Relaxed point defects in Si15O8N14 (Cmc21)

Each is one defect in a periodic cell, named by the atoms that it adds and removes. Nearby atoms may have rearranged, and its site needn't be the most stable one. Unless it was free, the lattice is the bulk crystal's, which may come from another functional.

One N vacancy (N111O64Si120, net moment 1 μB), relaxed in r2SCAN:
295
Lattice="0 -10.9754 0 0 -5.4877 -9.6685 33.7455 -2.7438 0" pbc="T T T"
N 21.026 -17.154 -8.969
N 26.05 -17.157 -8.952
N 17.165 -17.149 -8.983
N 7.675 -14.406 -9.006
N 12.718 -14.405 -8.998
N 16.58 -14.406 -8.984
N 21.615 -14.41 -8.968
N 25.482 -14.412 -8.954
N 3.819 -14.322 -8.98
N 8.303 -11.668 -9.008
N 12.132 -11.662 -9
N 17.163 -11.661 -8.983
N 21.03 -11.667 -8.97
N 26.071 -11.668 -8.951
N 3.24 -11.574 -9.03
N 7.698 -8.927 -9.013
N 12.726 -8.917 -8.996
N 16.58 -8.918 -8.984
N 21.61 -8.922 -8.969
N 25.47 -8.927 -8.953
N 3.791 -8.848 -9.027
N 8.291 -6.177 -9.009
N 12.126 -6.174 -8.998
N 29.957 -17.163 -8.929
N 30.499 -14.415 -8.927
N 29.899 -11.665 -8.928
N 30.55 -8.929 -8.92
N 3.326 -6.057 -8.914
O 5.781 -12.478 -8.559
O 10.201 -15.28 -8.512
O 19.097 -15.294 -8.489
O 27.994 -15.324 -8.462
O 23.549 -12.555 -8.477
O 32.421 -12.591 -8.494
O 14.649 -12.55 -8.503
O 1.274 -9.78 -8.492
O 10.213 -9.793 -8.517
O 19.097 -9.81 -8.489
O 27.994 -9.785 -8.467
O 5.793 -7.069 -8.542
O 14.649 -7.056 -8.504
O 23.54 -7.069 -8.474
O 32.511 -18.06 -8.388
Si 33.694 -11.565 -8.434
Si 8.634 -15.632 -8.265
Si 11.766 -15.632 -8.254
Si 0.064 -14.305 -8.287
Si 7.329 -12.88 -8.271
Si 13.08 -12.89 -8.252
Si 4.207 -12.788 -8.291
Si 8.649 -10.151 -8.265
Si 2.847 -10.077 -8.266
Si 11.776 -10.145 -8.254
Si 4.226 -7.364 -8.255
Si 7.351 -7.411 -8.267
Si 13.081 -7.4 -8.252
Si 29.561 -15.651 -8.187
Si 17.529 -15.635 -8.238
Si 20.663 -15.638 -8.225
Si 26.423 -15.646 -8.207
Si 16.215 -12.891 -8.239
Si 21.98 -12.895 -8.224
Si 25.116 -12.896 -8.21
Si 30.861 -12.898 -8.195
Si 20.663 -10.152 -8.225
Si 17.527 -10.147 -8.238
Si 26.429 -10.149 -8.209
Si 29.556 -10.141 -8.189
Si 16.215 -7.402 -8.24
Si 21.972 -7.408 -8.223
Si 25.106 -7.411 -8.208
Si 30.93 -7.408 -8.178
O 1.414 -15.227 -8.078
Si 3.021 -15.552 -7.975
N 17.164 -15.783 -6.566
N 21.027 -15.786 -6.552
N 7.676 -13.04 -6.595
N 12.715 -13.038 -6.581
N 16.58 -13.039 -6.567
N 21.614 -13.043 -6.552
N 3.89 -12.891 -6.603
N 8.28 -10.299 -6.593
N 12.133 -10.296 -6.58
N 17.163 -10.295 -6.566
N 21.029 -10.299 -6.553
N 3.195 -10.22 -6.585
N 7.695 -7.559 -6.591
N 12.717 -7.55 -6.58
N 16.579 -7.551 -6.567
N 21.611 -7.557 -6.551
N 3.899 -7.531 -6.583
N 8.264 -4.811 -6.594
N 12.135 -4.806 -6.582
N 26.061 -15.79 -6.534
N 29.918 -15.789 -6.512
N 25.473 -13.045 -6.536
N 30.517 -13.035 -6.513
N 26.066 -10.302 -6.536
N 29.896 -10.291 -6.51
N 25.473 -7.558 -6.536
N 30.532 -7.551 -6.506
O 5.739 -14.907 -6.135
O 14.649 -14.892 -6.084
O 23.544 -14.902 -6.061
O 10.198 -12.158 -6.089
O 19.097 -12.152 -6.073
O 1.309 -12.14 -6.067
O 5.764 -9.44 -6.095
O 14.647 -9.407 -6.082
O 23.546 -9.414 -6.057
O 10.204 -6.659 -6.104
O 19.096 -6.665 -6.071
O 27.992 -6.68 -6.051
Si 33.736 -15.857 -5.981
O 32.443 -14.857 -6.009
Si 4.176 -14.475 -5.975
O 27.99 -12.172 -6.036
Si 33.638 -10.531 -5.998
O 32.429 -9.425 -6.028
O 1.272 -6.924 -5.977
Si 7.311 -14.558 -5.856
Si 2.789 -6.404 -5.892
Si 13.08 -14.552 -5.834
Si 16.216 -14.553 -5.822
Si 21.976 -14.558 -5.807
Si 25.11 -14.561 -5.793
Si 30.871 -14.554 -5.769
Si 8.629 -11.814 -5.844
Si 11.766 -11.81 -5.835
Si 17.529 -11.81 -5.821
Si 20.664 -11.814 -5.808
Si 26.423 -11.818 -5.79
Si 29.551 -11.814 -5.771
Si 2.861 -11.739 -5.841
Si 4.21 -9.051 -5.831
Si 7.329 -9.073 -5.846
Si 13.078 -9.065 -5.833
Si 16.215 -9.066 -5.822
Si 21.978 -9.071 -5.806
Si 25.113 -9.074 -5.792
Si 30.872 -9.073 -5.766
Si 8.636 -6.323 -5.846
Si 11.77 -6.32 -5.837
Si 17.527 -6.323 -5.82
Si 20.663 -6.326 -5.807
Si 26.425 -6.331 -5.791
Si 29.555 -6.333 -5.771
N 3.756 -3.379 -4.277
N 8.251 -11.661 -4.175
N 12.134 -11.66 -4.163
N 3.225 -11.6 -4.166
N 3.832 -8.883 -4.163
N 7.682 -8.914 -4.173
N 12.707 -8.914 -4.163
N 8.278 -6.174 -4.175
N 12.13 -6.17 -4.163
N 3.236 -6.135 -4.227
N 7.67 -3.433 -4.181
N 12.713 -3.427 -4.163
N 16.582 -14.406 -4.15
N 21.614 -14.41 -4.134
N 25.468 -14.413 -4.119
N 30.5 -14.417 -4.096
N 17.165 -11.661 -4.149
N 21.028 -11.666 -4.136
N 26.062 -11.668 -4.117
N 29.926 -11.667 -4.098
N 16.582 -8.918 -4.15
N 21.614 -8.922 -4.134
N 25.478 -8.926 -4.12
N 30.529 -8.922 -4.085
N 17.162 -6.174 -4.149
N 21.03 -6.179 -4.135
N 26.063 -6.182 -4.119
N 29.896 -6.187 -4.093
O 5.733 -12.564 -3.693
O 14.65 -12.551 -3.67
O 1.298 -9.773 -3.654
O 10.193 -9.816 -3.675
O 19.098 -9.808 -3.655
O 14.647 -7.065 -3.672
O 5.762 -7.028 -3.693
O 1.273 -4.324 -3.704
O 10.196 -4.31 -3.675
O 19.099 -4.323 -3.657
O 27.983 -15.288 -3.619
O 23.545 -12.551 -3.637
O 32.444 -12.619 -3.56
Si 33.704 -11.576 -3.585
O 27.997 -9.808 -3.626
O 23.547 -7.069 -3.641
O 32.435 -7.015 -3.594
Si 0.004 -3.289 -3.593
Si 4.152 -12.857 -3.452
Si 2.85 -4.625 -3.487
Si 7.302 -12.893 -3.432
Si 13.081 -12.889 -3.417
Si 16.217 -12.891 -3.405
Si 21.976 -12.895 -3.389
Si 25.111 -12.896 -3.374
Si 20.665 -10.151 -3.391
Si 26.428 -10.153 -3.373
Si 2.863 -10.097 -3.401
Si 8.622 -10.149 -3.425
Si 11.763 -10.146 -3.418
Si 17.529 -10.147 -3.403
Si 4.192 -7.356 -3.44
Si 7.323 -7.397 -3.43
Si 13.078 -7.401 -3.418
Si 16.214 -7.403 -3.406
Si 21.978 -7.408 -3.389
Si 25.113 -7.411 -3.375
Si 8.626 -4.656 -3.431
Si 11.764 -4.655 -3.418
Si 17.53 -4.66 -3.404
Si 20.665 -4.664 -3.391
Si 26.417 -4.665 -3.372
Si 29.545 -4.667 -3.351
Si 30.868 -12.907 -3.346
Si 29.562 -10.15 -3.35
Si 30.881 -7.397 -3.347
N 8.249 -10.296 -1.756
N 7.686 -7.551 -1.757
N 3.824 -7.5 -1.763
N 3.215 -4.757 -1.802
N 8.25 -4.81 -1.761
N 7.679 -2.064 -1.761
N 3.798 -2.008 -1.763
N 30.508 -13.055 -1.672
N 16.581 -13.038 -1.733
N 21.611 -13.043 -1.717
N 25.478 -13.047 -1.703
N 12.132 -10.292 -1.746
N 17.165 -10.295 -1.731
N 21.03 -10.299 -1.718
N 26.065 -10.304 -1.7
N 29.916 -10.306 -1.677
N 3.204 -10.24 -1.719
N 21.614 -7.556 -1.717
N 25.476 -7.559 -1.702
N 30.531 -7.562 -1.668
N 12.718 -7.549 -1.745
N 16.579 -7.55 -1.733
N 12.136 -4.803 -1.747
N 17.168 -4.807 -1.731
N 21.028 -4.812 -1.719
N 26.057 -4.817 -1.7
N 29.916 -4.817 -1.678
N 12.718 -2.061 -1.745
O 10.2 -12.143 -1.281
O 5.732 -9.382 -1.26
O 14.649 -9.406 -1.253
O 10.205 -6.652 -1.284
O 5.733 -3.893 -1.265
O 14.652 -3.917 -1.256
O 19.097 -12.151 -1.239
O 27.995 -12.165 -1.184
O 23.548 -9.414 -1.221
Si 0.03 -7.679 -1.15
O 19.097 -6.667 -1.237
O 27.993 -6.682 -1.217
O 1.292 -6.632 -1.239
O 23.543 -3.923 -1.225
O 32.451 -3.919 -1.203
O 32.448 -9.457 -1.14
Si 0.02 -2.152 -1.137
O 1.312 -1.138 -1.073
Si 8.631 -11.81 -1.018
Si 11.766 -11.807 -1.004
Si 17.529 -11.809 -0.986
Si 20.663 -11.813 -0.974
Si 26.425 -11.819 -0.952
Si 7.305 -9.062 -1.011
Si 13.081 -9.064 -1.001
Si 16.216 -9.065 -0.988
Si 21.979 -9.071 -0.971
Si 25.115 -9.074 -0.957
Si 4.169 -9.015 -0.981
Si 2.858 -6.268 -1.031
Si 8.637 -6.321 -1.017
Si 11.77 -6.318 -1.005
Si 17.529 -6.323 -0.986
Si 20.665 -6.327 -0.974
Si 26.427 -6.332 -0.957
Si 7.309 -3.577 -1.013
Si 13.085 -3.575 -1.001
Si 16.218 -3.578 -0.989
Si 21.975 -3.582 -0.972
Si 25.11 -3.586 -0.957
Si 4.163 -3.532 -1.03
Si 29.563 -11.824 -0.928
Si 30.887 -9.087 -0.927
Si 29.556 -6.336 -0.936
Si 30.887 -3.594 -0.935
Si 2.885 -0.763 -0.925
